Relaxed structures from a DFT study of InCl3 adsorbed on Ru(0001), with a full layer of H in fcc hollows

They can include metastable forms and reference structures, such as a clean host or a free molecule. Learned potentials proposed many of the starting structures, and made any amorphous part.

A slab (Cl3H16InRu64), relaxed in r2SCAN+rVV10 with the first 32 atoms held:
84
Lattice="10.788 0 0 -5.394 9.3427 0 0 0 28" pbc="T T F"
Ru 0 1.557 5
Ru 2.697 1.557 5
Ru 5.394 1.557 5
Ru 8.091 1.557 5
Ru -1.349 3.893 5
Ru 1.349 3.893 5
Ru 4.045 3.893 5
Ru 6.743 3.893 5
Ru -2.697 6.229 5
Ru 0 6.229 5
Ru 2.697 6.229 5
Ru 5.394 6.229 5
Ru -4.045 8.564 5
Ru -1.349 8.564 5
Ru 1.349 8.564 5
Ru 4.045 8.564 5
Ru 1.349 0.779 7.126
Ru 4.045 0.779 7.126
Ru 6.743 0.779 7.126
Ru 9.44 0.779 7.126
Ru 0 3.114 7.126
Ru 2.697 3.114 7.126
Ru 5.394 3.114 7.126
Ru 8.091 3.114 7.126
Ru -1.349 5.45 7.126
Ru 1.349 5.45 7.126
Ru 4.045 5.45 7.126
Ru 6.743 5.45 7.126
Ru -2.697 7.786 7.126
Ru 0 7.786 7.126
Ru 2.697 7.786 7.126
Ru 5.394 7.786 7.126
Ru 0.005 1.556 9.229
Ru 2.702 1.553 9.231
Ru 5.402 1.553 9.242
Ru 8.094 1.553 9.227
Ru -1.342 3.885 9.231
Ru 1.35 3.89 9.245
Ru 4.05 3.891 9.216
Ru 6.748 3.891 9.231
Ru -2.691 6.227 9.232
Ru 0.005 6.227 9.234
Ru 2.699 6.225 9.232
Ru 5.399 6.23 9.243
Ru -4.044 8.561 9.231
Ru -1.345 8.56 9.232
Ru 1.356 8.567 9.23
Ru 4.053 8.56 9.227
Ru 1.377 0.778 11.326
Ru 4.053 0.773 11.339
Ru 6.732 0.773 11.336
Ru 0.016 3.126 11.339
Ru 2.705 3.11 11.335
Ru 5.398 3.114 11.335
Ru 8.085 3.13 11.327
Ru -1.34 5.442 11.337
Ru 1.354 5.447 11.343
Ru 4.049 5.445 11.335
Ru 6.752 5.447 11.338
Ru -2.692 7.781 11.338
Ru 0.009 7.785 11.337
Ru 2.695 7.762 11.327
Ru 5.409 7.767 11.337
Ru 9.447 0.774 11.403
H -0.002 0.068 12.352
H 1.407 2.318 12.36
H 4.065 2.329 12.373
H 9.379 2.283 12.353
H 6.736 2.377 12.355
H -2.684 4.659 12.381
H 0.011 4.699 12.377
H 2.7 4.659 12.376
H 5.399 4.675 12.371
H -4.013 6.986 12.376
H -1.34 7.002 12.368
H 1.359 7.013 12.381
H 4.022 6.967 12.359
H -2.697 9.335 12.379
H -0.018 9.329 12.375
H 2.768 9.316 12.353
In 9.455 0.781 14.302
Cl 7.18 0.986 14.905
Cl -0.019 2.663 14.874
Cl 5.032 8.055 14.9

A slab (Cl3H16InRu64), relaxed in r2SCAN+rVV10 with the first 32 atoms held:
84
Lattice="10.788 0 0 -5.394 9.3427 0 0 0 28" pbc="T T F"
Ru 0 1.557 5
Ru 2.697 1.557 5
Ru 5.394 1.557 5
Ru 8.091 1.557 5
Ru -1.349 3.893 5
Ru 1.349 3.893 5
Ru 4.045 3.893 5
Ru 6.743 3.893 5
Ru -2.697 6.229 5
Ru 0 6.229 5
Ru 2.697 6.229 5
Ru 5.394 6.229 5
Ru -4.045 8.564 5
Ru -1.349 8.564 5
Ru 1.349 8.564 5
Ru 4.045 8.564 5
Ru 1.349 0.779 7.126
Ru 4.045 0.779 7.126
Ru 6.743 0.779 7.126
Ru 9.44 0.779 7.126
Ru 0 3.114 7.126
Ru 2.697 3.114 7.126
Ru 5.394 3.114 7.126
Ru 8.091 3.114 7.126
Ru -1.349 5.45 7.126
Ru 1.349 5.45 7.126
Ru 4.045 5.45 7.126
Ru 6.743 5.45 7.126
Ru -2.697 7.786 7.126
Ru 0 7.786 7.126
Ru 2.697 7.786 7.126
Ru 5.394 7.786 7.126
Ru 0.01 1.556 9.23
Ru 2.7 1.553 9.228
Ru 5.397 1.558 9.232
Ru 8.096 1.553 9.232
Ru -1.344 3.889 9.231
Ru 1.353 3.893 9.228
Ru 4.053 3.888 9.227
Ru 6.744 3.888 9.244
Ru -2.692 6.226 9.216
Ru 0.008 6.224 9.242
Ru 2.699 6.221 9.231
Ru 5.398 6.229 9.231
Ru -4.043 8.565 9.245
Ru -1.342 8.562 9.231
Ru 1.354 8.564 9.232
Ru 4.049 8.561 9.234
Ru 1.347 0.759 11.337
Ru 4.06 0.754 11.326
Ru 6.749 0.777 11.338
Ru 9.45 0.775 11.336
Ru -0.016 3.111 11.326
Ru 5.418 3.111 11.337
Ru 8.098 3.108 11.339
Ru -1.346 5.447 11.335
Ru 6.749 5.45 11.335
Ru 1.348 5.462 11.336
Ru 4.065 5.464 11.326
Ru -2.69 7.781 11.334
Ru 0.008 7.782 11.339
Ru 2.703 7.778 11.337
Ru 5.4 7.782 11.343
Ru 2.705 3.111 11.403
H 5.401 0.005 12.38
H -1.331 2.331 12.381
H 3.984 2.302 12.353
H 6.778 2.319 12.377
H 1.365 2.409 12.354
H 2.758 4.622 12.353
H -0.039 4.656 12.355
H 5.417 4.713 12.358
H 8.091 4.665 12.371
H -4.032 7.011 12.375
H -1.334 6.994 12.373
H 1.352 7.03 12.376
H 4.046 6.995 12.382
H -2.656 9.302 12.359
H 2.707 9.338 12.368
H 5.379 9.321 12.377
In 2.712 3.103 14.303
Cl 1.764 1.019 14.897
Cl 4.99 3.317 14.894
Cl 1.387 4.964 14.901

A slab (Cl3H16InRu64), relaxed in r2SCAN+rVV10 with the first 32 atoms held:
84
Lattice="10.788 0 0 -5.394 9.3427 0 0 0 28" pbc="T T F"
Ru 0 1.557 5
Ru 2.697 1.557 5
Ru 5.394 1.557 5
Ru 8.091 1.557 5
Ru -1.349 3.893 5
Ru 1.349 3.893 5
Ru 4.045 3.893 5
Ru 6.743 3.893 5
Ru -2.697 6.229 5
Ru 0 6.229 5
Ru 2.697 6.229 5
Ru 5.394 6.229 5
Ru -4.045 8.564 5
Ru -1.349 8.564 5
Ru 1.349 8.564 5
Ru 4.045 8.564 5
Ru 1.349 0.779 7.126
Ru 4.045 0.779 7.126
Ru 6.743 0.779 7.126
Ru 9.44 0.779 7.126
Ru 0 3.114 7.126
Ru 2.697 3.114 7.126
Ru 5.394 3.114 7.126
Ru 8.091 3.114 7.126
Ru -1.349 5.45 7.126
Ru 1.349 5.45 7.126
Ru 4.045 5.45 7.126
Ru 6.743 5.45 7.126
Ru -2.697 7.786 7.126
Ru 0 7.786 7.126
Ru 2.697 7.786 7.126
Ru 5.394 7.786 7.126
Ru 0.005 1.557 9.228
Ru 2.704 1.553 9.228
Ru 5.396 1.552 9.243
Ru 8.096 1.554 9.231
Ru -1.341 3.888 9.243
Ru 1.35 3.885 9.231
Ru 4.049 3.893 9.232
Ru 6.747 3.89 9.216
Ru -2.691 6.226 9.231
Ru 0.005 6.228 9.232
Ru 2.701 6.226 9.234
Ru 5.397 6.229 9.245
Ru -4.042 8.56 9.228
Ru -1.345 8.565 9.231
Ru 1.353 8.56 9.232
Ru 4.056 8.563 9.231
Ru 4.07 0.775 11.337
Ru 6.75 0.772 11.339
Ru 9.424 0.776 11.327
Ru 0 3.126 11.337
Ru 2.717 3.128 11.327
Ru 5.4 3.114 11.335
Ru 8.094 3.111 11.335
Ru -1.34 5.446 11.339
Ru 1.354 5.443 11.337
Ru 4.051 5.447 11.343
Ru 6.75 5.445 11.334
Ru -2.682 7.761 11.326
Ru 0.006 7.784 11.338
Ru 2.708 7.782 11.337
Ru 5.393 7.766 11.338
Ru 1.356 0.775 11.403
H 0.016 0.077 12.352
H 1.409 2.288 12.353
H 6.742 2.33 12.371
H 9.4 2.321 12.355
H 4.068 2.376 12.36
H -2.682 4.658 12.373
H 0.003 4.695 12.375
H 2.697 4.659 12.381
H 5.407 4.676 12.375
H -4.002 6.966 12.36
H -1.341 7.012 12.379
H 1.358 7.002 12.368
H 4.028 6.984 12.377
H -2.758 9.309 12.352
H 0.035 9.326 12.376
H 2.715 9.338 12.381
In 1.353 0.768 14.303
Cl 3.632 0.947 14.9
Cl 0.052 2.646 14.903
Cl 5.761 8.04 14.88

A slab (Cl3H16InRu64), relaxed in rev-vdW-DF2 with the first 32 atoms held:
84
Lattice="10.8452 0 0 -5.4226 9.3922 0 0 0 28.1484" pbc="T T F"
Ru 0 1.565 5.027
Ru 2.711 1.565 5.027
Ru 5.423 1.565 5.027
Ru 8.134 1.565 5.027
Ru -1.356 3.914 5.027
Ru 1.356 3.914 5.027
Ru 4.066 3.914 5.027
Ru 6.779 3.914 5.027
Ru -2.711 6.262 5.027
Ru 0 6.262 5.027
Ru 2.711 6.262 5.027
Ru 5.423 6.262 5.027
Ru -4.066 8.609 5.027
Ru -1.356 8.609 5.027
Ru 1.356 8.609 5.027
Ru 4.066 8.609 5.027
Ru 1.356 0.783 7.164
Ru 4.066 0.783 7.164
Ru 6.779 0.783 7.164
Ru 9.49 0.783 7.164
Ru 0 3.131 7.164
Ru 2.711 3.131 7.164
Ru 5.423 3.131 7.164
Ru 8.134 3.131 7.164
Ru -1.356 5.479 7.164
Ru 1.356 5.479 7.164
Ru 4.066 5.479 7.164
Ru 6.779 5.479 7.164
Ru -2.711 7.827 7.164
Ru 0 7.827 7.164
Ru 2.711 7.827 7.164
Ru 5.423 7.827 7.164
Ru 0.006 1.564 9.277
Ru 2.718 1.561 9.277
Ru 5.425 1.56 9.289
Ru 8.138 1.562 9.279
Ru -1.348 3.909 9.289
Ru 1.358 3.906 9.279
Ru 4.072 3.913 9.28
Ru 6.783 3.91 9.267
Ru -2.705 6.259 9.279
Ru 0.006 6.261 9.28
Ru 2.715 6.258 9.282
Ru 5.426 6.262 9.291
Ru -4.063 8.607 9.278
Ru -1.352 8.61 9.279
Ru 1.36 8.606 9.28
Ru 4.077 8.608 9.279
Ru 4.09 0.78 11.395
Ru 6.785 0.777 11.397
Ru 9.475 0.781 11.385
Ru -0.001 3.142 11.395
Ru 2.73 3.143 11.386
Ru 5.428 3.13 11.393
Ru 8.137 3.127 11.394
Ru -1.348 5.475 11.397
Ru 1.361 5.473 11.396
Ru 4.072 5.476 11.401
Ru 6.785 5.475 11.393
Ru -2.697 7.804 11.385
Ru 0.006 7.825 11.397
Ru 2.721 7.824 11.396
Ru 5.421 7.808 11.396
Ru 1.363 0.779 11.461
H 0.007 0.061 12.419
H 1.407 2.316 12.42
H 6.779 2.343 12.439
H 9.456 2.335 12.427
H 4.087 2.383 12.431
H -2.699 4.685 12.44
H 0.003 4.715 12.444
H 2.713 4.686 12.448
H 5.435 4.699 12.442
H -4.029 7.008 12.431
H -1.349 7.047 12.446
H 1.364 7.04 12.437
H 4.053 7.025 12.446
H -2.754 9.36 12.419
H 0.03 9.377 12.445
H 2.726 9.388 12.448
In 1.363 0.771 14.404
Cl 3.658 1.01 14.987
Cl 0.002 2.633 14.991
Cl 5.845 8.049 14.97

A slab (Cl3H16InRu64), relaxed in vdW-DF2 with the first 32 atoms held:
84
Lattice="11.1785 0 0 -5.5893 9.6809 0 0 0 29.0136" pbc="T T F"
Ru 0 1.613 5.181
Ru 2.795 1.613 5.181
Ru 5.589 1.613 5.181
Ru 8.384 1.613 5.181
Ru -1.398 4.034 5.181
Ru 1.398 4.034 5.181
Ru 4.191 4.034 5.181
Ru 6.987 4.034 5.181
Ru -2.795 6.455 5.181
Ru 0 6.455 5.181
Ru 2.795 6.455 5.181
Ru 5.589 6.455 5.181
Ru -4.191 8.874 5.181
Ru -1.398 8.874 5.181
Ru 1.398 8.874 5.181
Ru 4.191 8.874 5.181
Ru 1.398 0.807 7.384
Ru 4.191 0.807 7.384
Ru 6.987 0.807 7.384
Ru 9.782 0.807 7.384
Ru 0 3.227 7.384
Ru 2.795 3.227 7.384
Ru 5.589 3.227 7.384
Ru 8.384 3.227 7.384
Ru -1.398 5.647 7.384
Ru 1.398 5.647 7.384
Ru 4.191 5.647 7.384
Ru 6.987 5.647 7.384
Ru -2.795 8.068 7.384
Ru 0 8.068 7.384
Ru 2.795 8.068 7.384
Ru 5.589 8.068 7.384
Ru 0.008 1.61 9.563
Ru 2.799 1.608 9.563
Ru 5.593 1.608 9.574
Ru 8.388 1.61 9.566
Ru -1.39 4.03 9.574
Ru 1.401 4.027 9.563
Ru 4.197 4.034 9.567
Ru 6.992 4.031 9.55
Ru -2.787 6.45 9.566
Ru 0.006 6.453 9.566
Ru 2.799 6.451 9.568
Ru 5.593 6.453 9.575
Ru -4.187 8.874 9.563
Ru -1.393 8.874 9.563
Ru 1.403 8.87 9.566
Ru 4.201 8.873 9.563
Ru 4.215 0.802 11.739
Ru 6.994 0.801 11.749
Ru 9.768 0.803 11.735
Ru 0 3.24 11.738
Ru 2.81 3.24 11.735
Ru 5.597 3.228 11.745
Ru 8.384 3.225 11.745
Ru -1.389 5.644 11.749
Ru 1.403 5.639 11.747
Ru 6.994 5.641 11.745
Ru -2.78 8.047 11.735
Ru 0.004 8.067 11.748
Ru 2.806 8.066 11.747
Ru 5.585 8.051 11.739
Ru 1.405 0.803 11.827
Ru 4.197 5.644 11.752
H 4.211 2.449 12.747
H 9.752 2.414 12.743
H -4.166 7.23 12.747
H 0.016 0.057 12.759
H 1.438 2.381 12.759
H 6.986 2.416 12.768
H -2.785 4.834 12.769
H 2.796 4.835 12.777
H 5.596 4.844 12.771
H 0.002 4.856 12.772
H 4.182 7.246 12.772
H -1.392 7.262 12.775
H 1.403 7.258 12.761
H -2.841 9.66 12.759
H 0.022 9.67 12.771
H 2.804 9.677 12.777
In 1.411 0.8 14.97
Cl 3.739 1.166 15.519
Cl -0.071 2.632 15.52
Cl 6.151 8.281 15.516
